Relaxed crystal structures

TiV2B4 (Immm), relaxed in PBEsol:
{"group": "Immm", "cell": {"a": 2.981, "b": 3.073, "c": 13.206}, "sites": [["Ti", "2a", 0, 0, 0], ["V", "4j", 0.5, 0, 0.1883], ["B", "4i", 0, 0, 0.4335], ["B", "4j", 0.5, 0, 0.3621]]}
